Relaxed structures: Cmcm MgTi2O5(110) on P2/c ScNbO4(010)

1 cell of MgTi2O5(110) on 2 of ScNbO4(010), with [1-10] along [001]; the film is strained by −1.6% and −3.9% in the plane and +2.6% along its normal. The learned potential PET-MAD placed the film on the substrate, for up to three pairs of terminations. DFT then relaxed up to 6 Å on each side of the interface, with the rest of the substrate held and the rest of the film rigid, and the same atoms of each slab alone.

The interface (12 Mg, 16 Nb, 124 O, 16 Sc and 24 Ti atoms), relaxed in r2SCAN+rVV10:
192
Lattice="0.1017 5.0879 0 -9.6353 0 0 0 0 56" pbc="T T F"
O -6.021 2.811 6.562
O -1.204 2.811 6.562
O -8.291 4.837 6.562
O -3.474 4.837 6.562
Sc -4.798 1.281 7.215
Sc 0.02 1.281 7.215
Nb -7.158 3.823 7.623
Nb -2.34 3.823 7.623
O -6.14 0.254 8.198
O -1.322 0.254 8.198
O -8.273 2.305 8.202
O -3.456 2.305 8.202
O -6.093 2.808 9.335
O -1.276 2.808 9.335
O -8.213 4.832 9.335
O -3.395 4.832 9.335
Nb -7.199 1.275 9.842
Nb -2.382 1.275 9.842
Sc -9.557 3.816 10.53
Sc -4.74 3.816 10.53
O -5.952 0.456 10.971
O -1.135 0.456 10.971
O -8.453 2.088 10.971
O -3.635 2.088 10.971
O -5.896 3.017 12.223
O -1.079 3.017 12.223
O -8.404 4.614 12.223
O -3.586 4.614 12.223
Sc -4.792 1.272 12.618
Sc 0.025 1.272 12.618
Nb -7.15 3.816 13.374
Nb -2.333 3.816 13.374
O -6.166 0.313 13.821
O -1.348 0.313 13.821
O -8.237 2.231 13.821
O -3.419 2.231 13.821
O -6.115 2.857 15.013
O -1.297 2.857 15.013
O -8.186 4.775 15.013
O -3.368 4.775 15.013
Nb -7.201 1.272 15.46
Nb -2.383 1.272 15.46
Sc -4.741 3.816 16.216
Sc 0.076 3.816 16.216
O -5.947 0.473 16.611
O -1.13 0.473 16.611
O -8.455 2.071 16.611
O -3.637 2.071 16.611
O -5.896 3.017 17.896
O -1.079 3.017 17.896
O -8.404 4.614 17.896
O -3.586 4.614 17.896
Sc -4.792 1.272 18.291
Sc 0.025 1.272 18.291
Nb -7.15 3.816 19.047
Nb -2.333 3.816 19.047
O -6.166 0.313 19.494
O -1.348 0.313 19.494
O -8.237 2.231 19.494
O -3.419 2.231 19.494
O -6.115 2.857 20.685
O -1.297 2.857 20.685
O -8.186 4.775 20.685
O -3.368 4.775 20.685
Nb -7.201 1.272 21.133
Nb -2.383 1.272 21.133
Sc -4.741 3.816 21.889
Sc 0.076 3.816 21.889
O -5.947 0.473 22.283
O -1.13 0.473 22.283
O -8.455 2.071 22.283
O -3.637 2.071 22.283
O -5.905 3.002 23.486
O -8.42 4.623 23.541
O -1.074 3.021 23.618
O -3.573 4.61 23.623
Sc -4.778 1.294 23.953
Sc 0.001 1.253 23.965
Nb -7.156 3.779 24.65
Nb -2.337 3.798 24.781
O -6.144 0.274 25.07
O -8.233 2.218 25.085
O -3.364 2.183 25.172
O -1.325 0.29 25.263
O -6.003 2.817 26.183
O -8.186 4.756 26.34
O -1.297 2.853 26.496
O -3.339 4.686 26.481
Nb -7.12 1.213 26.691
Nb -2.395 1.227 26.879
Sc -4.859 3.744 27.526
Sc -9.545 3.845 27.558
O -8.111 2.292 27.813
O -5.997 0.398 27.886
O -3.784 1.956 27.914
O -1.184 0.566 28.148
O -5.627 3.129 29.359
O -9.56 3.285 29.501
Mg -7.464 2.158 29.757
Ti -4.381 1.69 29.964
O -2.583 2.354 29.965
O -8.797 0.741 30.167
Ti -0.916 1.619 30.173
O -3.892 5 30.269
O -6.157 0.936 30.63
Ti -5.636 4.341 31.011
O -1.376 0.115 31.078
Ti -9.2 4.32 31.069
O -7.402 3.54 31.261
Mg -2.621 3.825 31.306
O -4.396 2.708 31.635
O -0.685 2.667 31.745
O -9.125 4.504 33.02
O -5.538 4.509 32.959
Mg -7.371 3.459 33.343
O -2.559 3.664 33.317
Ti -4.334 2.875 33.595
Ti -0.772 2.869 33.643
O -8.662 2.08 33.944
O -6.099 2.121 33.972
O -3.883 1.25 34.217
O -1.297 1.291 34.317
Ti -9.183 0.498 34.617
Ti -5.654 0.503 34.612
Mg -2.503 5.003 34.844
O -7.321 4.779 34.91
O -4.322 3.965 35.226
O -0.697 3.954 35.231
O -9.227 0.723 36.556
O -5.602 0.715 36.561
Mg -7.321 4.759 36.943
O -2.501 4.981 36.877
Ti -4.275 4.178 37.175
Ti -0.726 4.175 37.165
O -8.635 3.405 37.528
O -6.048 3.389 37.461
O -1.265 2.581 37.835
O -3.85 2.6 37.901
Ti -9.171 1.808 38.198
Ti -5.624 1.809 38.186
Mg -2.579 1.226 38.417
O -7.396 1.002 38.484
O -4.398 0.187 38.8
O -0.772 0.177 38.804
O -9.2 2.033 40.13
O -5.575 2.026 40.134
Mg -7.397 0.982 40.517
O -2.576 1.204 40.45
Ti -4.35 0.401 40.749
Ti -0.802 0.398 40.739
O -6.022 4.699 41.034
O -8.608 4.715 41.101
O -1.238 3.892 41.409
O -3.824 3.91 41.474
Ti -9.145 3.119 41.771
Ti -5.598 3.12 41.76
Mg -2.552 2.537 41.991
O -7.37 2.312 42.057
O -4.371 1.498 42.373
O -0.746 1.488 42.378
O -9.174 3.344 43.703
O -5.549 3.336 43.708
O -2.55 2.514 44.024
Mg -7.37 2.292 44.09
Ti -4.324 1.712 44.322
Ti -0.775 1.709 44.312
O -8.682 0.9 44.58
O -6.09 0.933 44.616
O -3.878 0.096 44.979
O -1.305 0.139 45.022
Ti -9.111 4.404 45.278
Ti -5.533 4.409 45.269
O -7.333 3.62 45.598
Mg -2.505 3.819 45.585
O -0.693 2.816 45.949
O -4.35 2.802 45.956
O -9.067 4.699 47.228
O -5.57 4.7 47.224
Mg -7.342 3.547 47.607
O -2.519 3.837 47.602
Ti -4.299 3.062 48.017
Ti -0.745 3.07 48.01
O -8.67 2.236 48.162
O -6.041 2.262 48.181
Ti -9.146 0.559 48.774
Ti -5.655 0.561 48.769
O -3.876 1.524 48.843
O -1.245 1.544 48.832
Mg -2.58 0.092 49.114
O -7.402 0.032 49.288
O -4.363 4.271 49.454
O -0.633 4.271 49.452

The strained slab of Cmcm MgTi2O5(110) alone (12 Mg, 60 O and 24 Ti atoms), relaxed in r2SCAN+rVV10:
96
Lattice="0.1017 5.0879 0 -9.6353 0 0 0 0 33.6" pbc="T T F"
O -9.233 3.037 6.81
O -5.498 3.027 6.809
O -2.56 2.198 7.001
Mg -7.39 2.125 7.143
O -8.726 0.669 7.399
O -6.098 0.698 7.453
Ti -4.313 1.651 7.501
Ti -0.816 1.656 7.498
O -3.818 5.024 8.062
O -1.189 5.073 8.136
Ti -9.115 4.234 8.241
Ti -5.561 4.237 8.246
O -7.345 3.468 8.658
Mg -2.517 3.741 8.652
O -4.289 2.593 9.045
O -0.784 2.607 9.037
O -9.151 4.484 10.316
O -5.512 4.495 10.305
Mg -7.354 3.472 10.672
O -2.527 3.67 10.666
Ti -4.319 2.889 11.007
Ti -0.749 2.888 11.002
O -8.652 2.061 11.219
O -6.084 2.106 11.264
O -3.869 1.278 11.651
O -1.279 1.306 11.674
Ti -9.171 0.481 11.918
Ti -5.644 0.489 11.919
Mg -2.491 5.007 12.184
O -7.308 4.782 12.251
O -4.31 3.968 12.566
O -0.684 3.958 12.572
O -9.214 0.726 13.896
O -5.589 0.718 13.901
O -2.488 4.984 14.217
Mg -7.309 4.762 14.284
Ti -4.262 4.181 14.516
Ti -0.714 4.178 14.506
O -6.035 3.392 14.801
O -8.622 3.408 14.868
O -3.838 2.603 15.241
O -1.252 2.585 15.176
Ti -9.159 1.811 15.538
Ti -5.612 1.812 15.527
O -7.384 1.005 15.824
Mg -2.566 1.229 15.758
O -4.385 0.191 16.14
O -0.76 0.18 16.145
O -9.188 2.036 17.47
O -5.563 2.029 17.474
O -2.564 1.207 17.791
Mg -7.384 0.985 17.857
Ti -4.338 0.404 18.089
Ti -0.789 0.401 18.079
O -8.596 4.719 18.441
O -6.009 4.702 18.374
O -1.226 3.895 18.749
O -3.812 3.913 18.815
Ti -9.132 3.122 19.111
Ti -5.585 3.123 19.1
Mg -2.54 2.54 19.331
O -7.357 2.316 19.398
O -4.359 1.501 19.713
O -0.734 1.491 19.718
O -9.162 3.347 21.043
O -5.537 3.339 21.048
Mg -7.358 2.295 21.431
O -2.538 2.518 21.364
Ti -4.311 1.715 21.663
Ti -0.763 1.712 21.653
O -8.67 0.904 21.921
O -6.078 0.936 21.956
O -3.866 0.099 22.319
O -1.293 0.142 22.362
Ti -9.098 4.408 22.618
Ti -5.52 4.412 22.609
O -7.321 3.623 22.938
Mg -2.493 3.822 22.926
O -4.338 2.805 23.297
O -0.681 2.819 23.29
O -9.055 4.703 24.568
O -5.558 4.703 24.564
Mg -7.33 3.551 24.948
O -2.506 3.84 24.942
Ti -4.286 3.065 25.357
Ti -0.733 3.073 25.35
O -8.658 2.239 25.503
O -6.029 2.265 25.522
Ti -9.134 0.562 26.114
Ti -5.643 0.564 26.11
O -3.864 1.527 26.184
O -1.233 1.547 26.173
Mg -2.568 0.095 26.454
O -7.389 0.035 26.629
O -4.35 4.274 26.794
O -0.621 4.274 26.792
